Relaxed structures from a DFT study of a vacancy of In next to interstitial H in InP (F-43m)

They can include metastable forms, forms that only their symmetry keeps from distorting, and reference structures, such as a clean host or a free molecule. Many lattices were held, and may come from another functional. Learned potentials proposed many of the starting structures, and made any amorphous part.

A supercell with the defect (1 H, 31 In and 32 P atoms, charge -2), relaxed in r2SCAN:
64
Lattice="0 0 11.8134 0 11.8135 0 -11.8135 0 0" pbc="T T T"
In -0.005 11.804 0.001
In -8.949 8.78 0.071
H -0.778 5.165 0.74
P -10.506 7.249 1.333
P -10.311 1.49 1.444
P -4.429 7.412 1.448
P -4.434 1.473 1.468
P -7.42 4.442 1.465
P -7.399 10.325 1.463
P -1.471 10.313 1.475
P -1.581 4.34 1.566
In -8.86 0.008 2.938
In -5.922 2.985 2.921
In -8.927 6.022 2.864
In -11.72 8.814 2.881
In -5.913 8.87 2.946
In -2.936 11.807 2.932
In -11.758 2.941 2.966
In -2.982 5.971 2.971
P -7.372 1.487 4.42
P -1.466 1.475 4.431
P -4.434 4.438 4.432
P -10.312 4.464 4.417
P -7.383 7.384 4.428
P -1.451 7.411 4.425
P -10.331 10.342 4.429
P -4.417 10.34 4.43
In -5.906 0.003 5.904
In -8.86 2.969 5.899
In -2.936 2.976 5.913
In -5.916 5.917 5.921
In -0.005 5.907 5.917
In -8.871 8.852 5.915
In -2.943 8.862 5.92
In -11.812 11.8 5.919
P -10.33 1.477 7.378
P -4.417 1.477 7.379
P -7.399 4.444 7.395
P -1.471 4.432 7.407
P -10.338 7.379 7.405
P -4.413 7.372 7.4
P -7.378 10.333 7.387
P -1.45 10.308 7.412
In -5.913 2.961 8.848
In -11.719 3.025 8.906
In -8.949 5.836 8.939
In -2.854 6.003 8.935
In -5.912 8.846 8.874
In -8.87 11.806 8.869
In -2.942 11.801 8.858
In -0.062 8.762 8.96
P -7.382 1.48 10.337
P -1.451 1.481 10.309
P -4.429 4.458 10.307
P -7.413 7.381 10.339
P -10.338 10.317 10.342
P -4.413 10.32 10.347
P -10.506 4.574 10.47
P -1.293 7.197 10.523
In -2.983 2.933 11.749
In -8.927 3.044 11.698
In -2.854 8.786 11.717
In -5.927 5.909 11.81
In -5.916 11.797 11.802

A supercell with the defect (1 H, 31 In and 32 P atoms, charge -2), relaxed in HSE06:
64
Lattice="0 0 11.8134 0 11.8135 0 -11.8135 0 0" pbc="T T T"
In -0.004 11.801 0.001
In -8.944 8.783 0.07
H -0.78 5.16 0.745
P -10.498 7.256 1.337
P -10.313 1.491 1.444
P -4.428 7.412 1.449
P -4.437 1.472 1.47
P -7.418 4.443 1.465
P -7.397 10.327 1.463
P -1.471 10.313 1.475
P -1.585 4.335 1.57
In -8.86 0.009 2.936
In -5.925 2.983 2.924
In -8.925 6.022 2.866
In -11.719 8.814 2.883
In -5.912 8.871 2.946
In -2.937 11.805 2.932
In -11.762 2.937 2.97
In -2.984 5.968 2.974
P -7.375 1.486 4.421
P -1.468 1.473 4.434
P -4.436 4.437 4.433
P -10.313 4.463 4.416
P -7.382 7.385 4.429
P -1.451 7.409 4.425
P -10.331 10.343 4.428
P -4.418 10.34 4.43
In -5.907 0.001 5.906
In -8.86 2.97 5.899
In -2.937 2.974 5.915
In -5.915 5.918 5.921
In -0.004 5.906 5.919
In -8.871 8.853 5.914
In -2.941 8.862 5.919
In -11.811 11.799 5.919
P -10.331 1.478 7.376
P -4.418 1.476 7.38
P -7.397 4.444 7.393
P -1.471 4.431 7.407
P -10.337 7.38 7.404
P -4.415 7.374 7.397
P -7.38 10.333 7.388
P -1.45 10.311 7.409
In -5.912 2.962 8.85
In -11.719 3.023 8.906
In -8.945 5.837 8.936
In -2.856 6.003 8.932
In -5.911 8.846 8.873
In -8.871 11.807 8.868
In -2.941 11.801 8.858
In -0.062 8.764 8.957
P -7.382 1.48 10.336
P -1.451 1.48 10.311
P -4.428 4.458 10.308
P -7.411 7.381 10.338
P -10.336 10.317 10.341
P -4.415 10.323 10.345
P -10.498 4.57 10.463
P -1.3 7.206 10.515
In -8.925 3.043 11.699
In -2.856 8.789 11.717
In -2.985 2.93 11.752
In -5.926 5.91 11.81
In -5.916 11.798 11.801

A supercell with the defect (1 H, 31 In and 32 P atoms, charge -2), relaxed in PBEsol:
64
Lattice="0 0 11.8134 0 11.8135 0 -11.8135 0 0" pbc="T T T"
In -0.007 11.804 0
In -8.948 8.783 0.069
H -0.789 5.182 0.726
P -10.53 7.242 1.301
P -10.314 1.495 1.439
P -4.428 7.413 1.445
P -4.441 1.471 1.471
P -7.429 4.447 1.458
P -7.401 10.325 1.461
P -1.47 10.311 1.476
P -1.592 4.338 1.57
In -8.94 6.029 2.849
In -8.861 0.012 2.935
In -5.931 2.989 2.918
In -11.715 8.813 2.878
In -5.912 8.871 2.945
In -2.937 11.806 2.932
In -11.765 2.94 2.967
In -2.992 5.968 2.978
P -7.374 1.488 4.42
P -1.466 1.472 4.434
P -4.441 4.436 4.436
P -10.314 4.468 4.411
P -7.386 7.38 4.42
P -1.449 7.411 4.421
P -10.327 10.34 4.427
P -4.416 10.338 4.432
In -5.906 0.002 5.905
In -8.862 2.972 5.896
In -2.937 2.975 5.914
In -5.917 5.921 5.925
In -0.006 5.906 5.917
In -8.866 8.851 5.913
In -2.939 8.859 5.92
In -11.81 11.795 5.921
P -10.33 1.479 7.378
P -4.416 1.476 7.382
P -7.401 4.446 7.396
P -1.469 4.431 7.409
P -10.336 7.38 7.403
P -4.402 7.366 7.407
P -7.374 10.329 7.39
P -1.446 10.302 7.418
In -5.912 2.962 8.849
In -11.715 3.028 8.907
In -8.947 5.837 8.939
In -2.837 6.003 8.947
In -5.9 8.845 8.875
In -8.866 11.808 8.867
In -2.939 11.801 8.86
In -0.058 8.756 8.964
P -7.385 1.485 10.339
P -1.449 1.486 10.309
P -4.428 4.463 10.307
P -7.412 7.384 10.337
P -10.336 10.319 10.34
P -4.4 10.313 10.354
P -10.53 4.604 10.478
P -1.248 7.168 10.552
In -8.939 3.054 11.689
In -2.837 8.773 11.718
In -2.992 2.93 11.752
In -5.928 5.912 11.809
In -5.915 11.795 11.799

A supercell with the defect (1 H, 31 In and 32 P atoms, charge -2), relaxed in RPBE:
64
Lattice="0 0 11.8134 0 11.8135 0 -11.8135 0 0" pbc="T T T"
In -0.006 11.804 0.002
In -8.96 8.77 0.071
H -0.776 5.177 0.73
P -10.557 7.214 1.278
P -10.309 1.497 1.436
P -4.426 7.417 1.439
P -4.437 1.474 1.466
P -7.429 4.446 1.46
P -7.409 10.319 1.459
P -1.472 10.311 1.475
P -1.581 4.345 1.561
In -8.946 6.036 2.839
In -8.862 0.012 2.935
In -5.928 2.99 2.917
In -11.71 8.807 2.866
In -5.912 8.872 2.941
In -2.937 11.807 2.93
In -11.759 2.942 2.965
In -2.985 5.977 2.971
P -7.372 1.488 4.419
P -1.465 1.472 4.433
P -4.437 4.44 4.433
P -10.31 4.471 4.409
P -7.388 7.38 4.416
P -1.444 7.415 4.42
P -10.332 10.339 4.424
P -4.417 10.339 4.43
In -5.907 0.003 5.904
In -8.862 2.972 5.894
In -2.936 2.976 5.912
In -5.919 5.92 5.926
In -0.007 5.905 5.917
In -8.867 8.852 5.911
In -2.939 8.86 5.918
In -0.002 11.792 5.928
P -10.331 1.482 7.381
P -4.416 1.476 7.381
P -7.409 4.448 7.402
P -1.471 4.431 7.41
P -10.335 7.379 7.402
P -4.399 7.364 7.408
P -7.374 10.33 7.39
P -1.445 10.293 7.427
In -5.911 2.965 8.848
In -11.709 3.04 8.913
In -5.899 8.845 8.875
In -8.866 11.809 8.868
In -2.939 11.802 8.86
In -8.961 5.835 8.951
In -2.826 6.012 8.954
In -0.057 8.744 8.977
P -7.387 1.491 10.341
P -1.444 1.486 10.305
P -4.426 4.467 10.302
P -7.413 7.384 10.336
P -10.335 10.319 10.341
P -4.4 10.312 10.356
P -10.556 4.628 10.506
P -1.224 7.143 10.578
In -2.984 2.935 11.743
In -8.945 3.067 11.685
In -2.827 8.767 11.708
In -5.928 5.911 11.809
In -5.919 11.795 11.801
